Relaxed crystal structures

ZnAlF5 (Immm), relaxed in r2SCAN0:
{"group": "Immm", "cell": {"a": 3.514, "b": 6.128, "c": 7.338}, "sites": [["Zn", "2a", 0, 0, 0], ["Al", "2c", 0.5, 0.5, 0], ["F", "2d", 0.5, 0, 0.5], ["F", "4h", 0, 0.2945, 0.5], ["F", "4i", 0, 0, 0.2579]]}

Rb2NaAlF6 (Fm-3m), relaxed in r2SCAN0:
{"group": "Fm-3m", "cell": {"a": 8.226}, "sites": [["Rb", "8c", 0.25, 0.25, 0.25], ["Na", "4b", 0.5, 0.5, 0.5], ["Al", "4a", 0, 0, 0], ["F", "24e", 0.2201, 0, 0]]}

Rb2LiAlF6 (Fm-3m), relaxed in r2SCAN0:
{"group": "Fm-3m", "cell": {"a": 8.027}, "sites": [["Rb", "8c", 0.25, 0.25, 0.25], ["Li", "4b", 0.5, 0.5, 0.5], ["Al", "4a", 0, 0, 0], ["F", "24e", 0.2267, 0, 0]]}

Na2LiAlF6 (Fm-3m), relaxed in r2SCAN0:
{"group": "Fm-3m", "cell": {"a": 7.442}, "sites": [["Na", "8c", 0.25, 0.25, 0.25], ["Li", "4b", 0.5, 0.5, 0.5], ["Al", "4a", 0, 0, 0], ["F", "24e", 0.2392, 0, 0]]}

LiBaAlF6 (F-43m), relaxed in r2SCAN0:
{"group": "F-43m", "cell": {"a": 7.759}, "sites": [["Ba", "4c", 0.25, 0.25, 0.25], ["Li", "4b", 0.5, 0.5, 0.5], ["Al", "4a", 0, 0, 0], ["F", "24f", 0.2326, 0, 0]]}

LiSrAlF6 (F-43m), relaxed in r2SCAN0:
{"group": "F-43m", "cell": {"a": 7.514}, "sites": [["Sr", "4c", 0.25, 0.25, 0.25], ["Li", "4b", 0.5, 0.5, 0.5], ["Al", "4a", 0, 0, 0], ["F", "24f", 0.2377, 0, 0]]}

RbMgAlF6 (F-43m), relaxed in r2SCAN0:
{"group": "F-43m", "cell": {"a": 7.699}, "sites": [["Rb", "4c", 0.25, 0.25, 0.25], ["Mg", "4b", 0.5, 0.5, 0.5], ["Al", "4a", 0, 0, 0], ["F", "24f", 0.2365, 0, 0]]}
